Relaxed surfaces of HfTa3Co2 (Fmm2)

Miller indices refer to the conventional cell with roughly a = 5.0 Å, b = 8.7 Å, c = 8.7 Å. A slab's termination, or an adsorbate's site, needn't be the most stable one. Unless it was free, the lattice is the bulk crystal's, which may come from another functional.

A (131) slab (6 Co, 3 Hf and 9 Ta atoms), relaxed in RPBE with the first 10 atoms held:
18
Lattice="5.047 0 0 1.1688 7.949 0 0 0 21.1203" pbc="T T F"
Co 4.992 5.007 6.303
Hf 1.276 0.628 6.549
Ta 3.817 2.699 7.003
Ta 2.549 5.377 7.015
Co 1.367 3.061 7.325
Ta 5.046 7.355 7.392
Co 2.616 1.264 8.698
Hf 5.039 4.904 8.922
Ta 2.544 6.941 9.275
Ta 5.13 1.694 9.352
Ta 2.58 3.732 9.787
Co 5.046 7.377 9.971
Co 1.195 5.585 11.338
Hf 2.612 1.286 11.379
Ta 5.073 3.263 11.638
Ta 3.797 5.953 11.668
Ta 0.166 0.023 11.88
Co 2.615 3.766 12.318

A (131) slab with O added as an adsorbate (6 Co, 3 Hf, 1 O and 9 Ta atoms), relaxed in RPBE with the first 10 atoms held:
19
Lattice="5.047 0 0 1.1688 7.949 0 0 0 21.1203" pbc="T T F"
Co 4.992 5.007 6.303
Hf 1.276 0.628 6.549
Ta 3.817 2.699 7.003
Ta 2.549 5.377 7.015
Co 1.367 3.061 7.325
Ta 5.046 7.355 7.392
Co 2.616 1.264 8.698
Hf 5.039 4.904 8.922
Ta 2.544 6.941 9.275
Ta 5.13 1.694 9.352
Ta 2.592 3.733 9.774
Co 5.033 7.365 9.936
Co 1.211 5.554 11.333
Hf 2.613 1.293 11.359
Ta 5.117 3.162 11.736
Ta 3.842 5.963 11.661
Ta 0.131 0.028 11.944
Co 2.73 3.886 12.297
O 1.002 1.703 12.814

A (131) slab with O added as an adsorbate (6 Co, 3 Hf, 1 O and 9 Ta atoms), relaxed in RPBE with the first 10 atoms held:
19
Lattice="5.047 0 0 1.1688 7.949 0 0 0 21.1203" pbc="T T F"
Co 2.617 3.769 6.331
Ta 0.171 0.013 6.752
Ta 5.077 3.259 6.992
Ta 3.8 5.947 6.971
Hf 2.62 1.283 7.25
Co 1.198 5.578 7.305
Co 5.078 7.381 8.698
Ta 2.579 3.704 8.897
Ta 5.13 1.694 9.268
Ta 2.544 6.941 9.345
Hf 5.045 4.891 9.735
Co 2.62 1.264 9.95
Co 1.377 3.11 11.297
Ta 5.022 7.342 11.269
Ta 3.814 2.688 11.644
Ta 2.546 5.455 11.693
Hf 1.292 0.647 12.132
Co 4.911 4.853 12.347
O 1.463 6.812 12.761

A (131) slab with CO2H added as an adsorbate (1 C, 6 Co, 1 H, 3 Hf, 2 O and 9 Ta atoms), relaxed in RPBE with the first 10 atoms held:
22
Lattice="5.047 0 0 1.1688 7.949 0 0 0 21.1203" pbc="T T F"
Co 4.992 5.007 6.303
Hf 1.276 0.628 6.549
Ta 3.817 2.699 7.003
Ta 2.549 5.377 7.015
Co 1.367 3.061 7.325
Ta 5.046 7.355 7.392
Co 2.616 1.264 8.698
Hf 5.039 4.904 8.922
Ta 2.544 6.941 9.275
Ta 5.13 1.694 9.352
Ta 2.573 3.735 9.768
Co 5.046 7.399 9.987
Co 1.23 5.574 11.303
Hf 2.572 1.282 11.365
Ta 3.808 5.903 11.644
Ta 5.133 3.233 11.693
Ta 1.333 7.925 11.908
Co 2.532 3.764 12.344
O 4.272 1.584 13.033
C 3.433 2.589 13.473
O 3.43 2.575 14.848
H 2.825 3.283 15.133

A (131) slab with CO2H added as an adsorbate (1 C, 6 Co, 1 H, 3 Hf, 2 O and 9 Ta atoms), relaxed in RPBE with the first 10 atoms held:
22
Lattice="5.047 0 0 1.1688 7.949 0 0 0 21.1203" pbc="T T F"
Co 2.617 3.769 6.331
Ta 0.171 0.013 6.752
Ta 5.077 3.259 6.992
Ta 3.8 5.947 6.971
Hf 2.62 1.283 7.25
Co 1.198 5.578 7.305
Co 5.078 7.381 8.698
Ta 2.579 3.704 8.897
Ta 5.13 1.694 9.268
Ta 2.544 6.941 9.345
Hf 5.054 4.888 9.719
Co 2.608 1.229 9.975
Co 1.383 3.09 11.243
Ta 5.078 7.354 11.258
Ta 3.811 2.728 11.605
Ta 2.516 5.411 11.675
Hf 1.238 0.723 12.071
Co 5.136 4.885 12.322
O 3.42 7.037 13.032
C 4.286 6.062 13.453
O 4.361 6.114 14.826
H 4.974 5.404 15.09

A (131) slab with CO2H added as an adsorbate (1 C, 6 Co, 1 H, 3 Hf, 2 O and 9 Ta atoms), relaxed in RPBE with the first 10 atoms held:
22
Lattice="5.047 0 0 1.1688 7.949 0 0 0 21.1203" pbc="T T F"
Co 2.617 3.769 6.331
Ta 0.171 0.013 6.752
Ta 5.077 3.259 6.992
Ta 3.8 5.947 6.971
Hf 2.62 1.283 7.25
Co 1.198 5.578 7.305
Co 5.078 7.381 8.698
Ta 2.579 3.704 8.897
Ta 5.13 1.694 9.268
Ta 2.544 6.941 9.345
Hf 5.058 4.887 9.71
Co 2.629 1.244 9.979
Co 1.402 3.093 11.258
Ta 5.047 7.35 11.343
Ta 2.512 5.369 11.586
Ta 3.838 2.697 11.696
Hf 1.234 0.682 12.23
Co 4.989 4.881 12.262
C 4.063 0.994 13.078
O 2.996 0.119 13.269
O 5.073 0.835 14.176
H 5.123 1.7 14.626

A (131) slab with CO2H added as an adsorbate (1 C, 6 Co, 1 H, 3 Hf, 2 O and 9 Ta atoms), relaxed in RPBE with the first 10 atoms held:
22
Lattice="5.047 0 0 1.1688 7.949 0 0 0 21.1203" pbc="T T F"
Co 2.617 3.769 6.331
Ta 0.171 0.013 6.752
Ta 5.077 3.259 6.992
Ta 3.8 5.947 6.971
Hf 2.62 1.283 7.25
Co 1.198 5.578 7.305
Co 5.078 7.381 8.698
Ta 2.579 3.704 8.897
Ta 5.13 1.694 9.268
Ta 2.544 6.941 9.345
Hf 5.049 4.877 9.677
Co 2.634 1.238 10.005
Co 1.433 3.11 11.187
Ta 4.957 7.291 11.339
Ta 2.527 5.322 11.555
Ta 3.863 2.739 11.708
Hf 1.152 0.763 12.176
Co 5.031 4.897 12.232
O 2.826 0.088 13.211
O 4.584 1.652 13.423
C 4.182 0.293 13.476
H 5.615 7.793 14.444

A (131) slab with CO2H added as an adsorbate (1 C, 6 Co, 1 H, 3 Hf, 2 O and 9 Ta atoms), relaxed in RPBE with the first 10 atoms held:
22
Lattice="5.047 0 0 1.1688 7.949 0 0 0 21.1203" pbc="T T F"
Co 4.992 5.007 6.303
Hf 1.276 0.628 6.549
Ta 3.817 2.699 7.003
Ta 2.549 5.377 7.015
Co 1.367 3.061 7.325
Ta 5.046 7.355 7.392
Co 2.616 1.264 8.698
Hf 5.039 4.904 8.922
Ta 2.544 6.941 9.275
Ta 5.13 1.694 9.352
Ta 2.581 3.74 9.742
Co 5.05 7.373 9.969
Co 1.25 5.567 11.301
Hf 2.657 1.268 11.358
Ta 3.786 5.855 11.587
Ta 4.982 3.322 11.693
Ta 1.355 7.867 11.935
Co 2.522 3.672 12.394
O 1.502 0.868 13.253
O 0.966 3.13 13.536
C 1.927 2.145 13.668
H 2.382 2.097 14.665

A (131) slab with CO2H added as an adsorbate (1 C, 6 Co, 1 H, 3 Hf, 2 O and 9 Ta atoms), relaxed in RPBE with the first 10 atoms held:
22
Lattice="5.047 0 0 1.1688 7.949 0 0 0 21.1203" pbc="T T F"
Co 2.617 3.769 6.331
Ta 0.171 0.013 6.752
Ta 5.077 3.259 6.992
Ta 3.8 5.947 6.971
Hf 2.62 1.283 7.25
Co 1.198 5.578 7.305
Co 5.078 7.381 8.698
Ta 2.579 3.704 8.897
Ta 5.13 1.694 9.268
Ta 2.544 6.941 9.345
Hf 5.062 4.888 9.704
Co 2.605 1.249 9.957
Co 1.313 3.076 11.263
Ta 4.966 7.368 11.271
Ta 3.806 2.766 11.538
Ta 2.656 5.333 11.696
Hf 1.243 0.739 12.066
Co 5.075 4.99 12.371
O 5.96 7.734 13.242
O 1.616 5.526 13.524
C 5.628 6.441 13.644
H 5.149 6.436 14.633

A (131) slab with CO2H added as an adsorbate (1 C, 6 Co, 1 H, 3 Hf, 2 O and 9 Ta atoms), relaxed in RPBE with the first 10 atoms held:
22
Lattice="5.047 0 0 1.1688 7.949 0 0 0 21.1203" pbc="T T F"
Co 2.617 3.769 6.331
Ta 0.171 0.013 6.752
Ta 5.077 3.259 6.992
Ta 3.8 5.947 6.971
Hf 2.62 1.283 7.25
Co 1.198 5.578 7.305
Co 5.078 7.381 8.698
Ta 2.579 3.704 8.897
Ta 5.13 1.694 9.268
Ta 2.544 6.941 9.345
Hf 5.058 4.866 9.744
Co 2.634 1.285 9.972
Ta 5.041 7.382 11.183
Co 1.378 3.069 11.251
Ta 2.572 5.365 11.574
Ta 3.836 2.665 11.806
Hf 1.24 0.619 12.212
Co 5.028 5.077 12.305
O 4.025 2.437 13.947
O 0.739 1.046 14.271
C 4.837 1.791 14.686
H 4.704 1.884 15.777

A (131) slab with H added as an adsorbate (6 Co, 1 H, 3 Hf and 9 Ta atoms), relaxed in RPBE with the first 10 atoms held:
19
Lattice="5.047 0 0 1.1688 7.949 0 0 0 21.1203" pbc="T T F"
Co 4.992 5.007 6.303
Hf 1.276 0.628 6.549
Ta 3.817 2.699 7.003
Ta 2.549 5.377 7.015
Co 1.367 3.061 7.325
Ta 5.046 7.355 7.392
Co 2.616 1.264 8.698
Hf 5.039 4.904 8.922
Ta 2.544 6.941 9.275
Ta 5.13 1.694 9.352
Ta 2.586 3.724 9.779
Co 5.029 7.379 9.962
Co 1.2 5.566 11.328
Hf 2.588 1.299 11.379
Ta 5.1 3.198 11.683
Ta 3.808 5.934 11.661
Ta 0.113 0.031 11.888
Co 2.67 3.828 12.308
H 0.953 1.695 12.737

A (131) slab with H added as an adsorbate (6 Co, 1 H, 3 Hf and 9 Ta atoms), relaxed in RPBE with the first 10 atoms held:
19
Lattice="5.047 0 0 1.1688 7.949 0 0 0 21.1203" pbc="T T F"
Co 2.617 3.769 6.331
Ta 0.171 0.013 6.752
Ta 5.077 3.259 6.992
Ta 3.8 5.947 6.971
Hf 2.62 1.283 7.25
Co 1.198 5.578 7.305
Co 5.078 7.381 8.698
Ta 2.579 3.704 8.897
Ta 5.13 1.694 9.268
Ta 2.544 6.941 9.345
Hf 5.048 4.881 9.728
Co 2.627 1.258 9.976
Co 1.364 3.074 11.3
Ta 5.061 7.327 11.253
Ta 3.814 2.723 11.627
Ta 2.512 5.425 11.647
Hf 1.32 0.631 12.074
Co 4.922 4.907 12.331
H 1.377 6.805 12.687

A (131) slab with H added as an adsorbate (6 Co, 1 H, 3 Hf and 9 Ta atoms), relaxed in RPBE with the first 10 atoms held:
19
Lattice="5.047 0 0 1.1688 7.949 0 0 0 21.1203" pbc="T T F"
Co 4.992 5.007 6.303
Hf 1.276 0.628 6.549
Ta 3.817 2.699 7.003
Ta 2.549 5.377 7.015
Co 1.367 3.061 7.325
Ta 5.046 7.355 7.392
Co 2.616 1.264 8.698
Hf 5.039 4.904 8.922
Ta 2.544 6.941 9.275
Ta 5.13 1.694 9.352
Ta 2.574 3.727 9.763
Co 5.051 7.379 9.979
Co 1.209 5.548 11.329
Hf 2.638 1.292 11.395
Ta 5.051 3.263 11.652
Ta 3.797 5.945 11.663
Ta 1.375 7.9 11.868
Co 2.574 3.772 12.327
H 3.6 2.588 12.954

A (131) slab with S added as an adsorbate (6 Co, 3 Hf, 1 S and 9 Ta atoms), relaxed in RPBE with the first 10 atoms held:
19
Lattice="5.047 0 0 1.1688 7.949 0 0 0 21.1203" pbc="T T F"
Co 2.617 3.769 6.331
Ta 0.171 0.013 6.752
Ta 5.077 3.259 6.992
Ta 3.8 5.947 6.971
Hf 2.62 1.283 7.25
Co 1.198 5.578 7.305
Co 5.078 7.381 8.698
Ta 2.579 3.704 8.897
Ta 5.13 1.694 9.268
Ta 2.544 6.941 9.345
Hf 5.061 4.878 9.73
Co 2.605 1.268 9.958
Ta 5.012 7.366 11.229
Co 1.346 3.074 11.306
Ta 3.822 2.689 11.63
Ta 2.618 5.362 11.663
Hf 1.282 0.651 12.111
Co 5.028 4.928 12.368
S 1.252 6.618 13.335

A (131) slab with S added as an adsorbate (6 Co, 3 Hf, 1 S and 9 Ta atoms), relaxed in RPBE with the first 10 atoms held:
19
Lattice="5.047 0 0 1.1688 7.949 0 0 0 21.1203" pbc="T T F"
Co 4.992 5.007 6.303
Hf 1.276 0.628 6.549
Ta 3.817 2.699 7.003
Ta 2.549 5.377 7.015
Co 1.367 3.061 7.325
Ta 5.046 7.355 7.392
Co 2.616 1.264 8.698
Hf 5.039 4.904 8.922
Ta 2.544 6.941 9.275
Ta 5.13 1.694 9.352
Ta 2.575 3.75 9.768
Co 5.056 7.358 9.962
Hf 2.638 1.268 11.31
Co 1.222 5.573 11.351
Ta 4.998 3.28 11.672
Ta 3.788 5.94 11.664
Ta 0.166 0.006 11.955
Co 2.565 3.738 12.371
S 1.21 1.972 13.361

A (131) slab with N added as an adsorbate (6 Co, 3 Hf, 1 N and 9 Ta atoms), relaxed in RPBE with the first 10 atoms held:
19
Lattice="5.047 0 0 1.1688 7.949 0 0 0 21.1203" pbc="T T F"
Co 2.617 3.769 6.331
Ta 0.171 0.013 6.752
Ta 5.077 3.259 6.992
Ta 3.8 5.947 6.971
Hf 2.62 1.283 7.25
Co 1.198 5.578 7.305
Co 5.078 7.381 8.698
Ta 2.579 3.704 8.897
Ta 5.13 1.694 9.268
Ta 2.544 6.941 9.345
Hf 5.048 4.873 9.739
Co 2.632 1.231 10.033
Co 1.335 3.061 11.341
Ta 5.163 7.371 11.266
Ta 3.829 2.744 11.622
Ta 2.477 5.392 11.641
Hf 1.458 0.558 12.226
Co 4.998 5.046 12.379
N 3.75 6.65 12.626

A (131) slab with N added as an adsorbate (6 Co, 3 Hf, 1 N and 9 Ta atoms), relaxed in RPBE with the first 10 atoms held:
19
Lattice="5.047 0 0 1.1688 7.949 0 0 0 21.1203" pbc="T T F"
Co 2.617 3.769 6.331
Ta 0.171 0.013 6.752
Ta 5.077 3.259 6.992
Ta 3.8 5.947 6.971
Hf 2.62 1.283 7.25
Co 1.198 5.578 7.305
Co 5.078 7.381 8.698
Ta 2.579 3.704 8.897
Ta 5.13 1.694 9.268
Ta 2.544 6.941 9.345
Hf 5.054 4.877 9.741
Co 2.608 1.244 9.951
Co 1.415 3.086 11.25
Ta 5.032 7.337 11.334
Ta 2.561 5.388 11.616
Ta 3.881 2.609 11.733
Hf 1.28 0.724 12.263
Co 5.016 4.933 12.305
N 4.261 0.86 12.691

A (131) slab with N added as an adsorbate (6 Co, 3 Hf, 1 N and 9 Ta atoms), relaxed in RPBE with the first 10 atoms held:
19
Lattice="5.047 0 0 1.1688 7.949 0 0 0 21.1203" pbc="T T F"
Co 4.992 5.007 6.303
Hf 1.276 0.628 6.549
Ta 3.817 2.699 7.003
Ta 2.549 5.377 7.015
Co 1.367 3.061 7.325
Ta 5.046 7.355 7.392
Co 2.616 1.264 8.698
Hf 5.039 4.904 8.922
Ta 2.544 6.941 9.275
Ta 5.13 1.694 9.352
Ta 2.587 3.728 9.79
Co 5.049 7.419 10.021
Co 1.22 5.55 11.338
Hf 2.546 1.272 11.397
Ta 3.807 5.92 11.641
Ta 5.061 3.171 11.706
Ta 1.235 7.926 12.071
Co 2.511 3.856 12.343
N 4.23 1.664 12.715
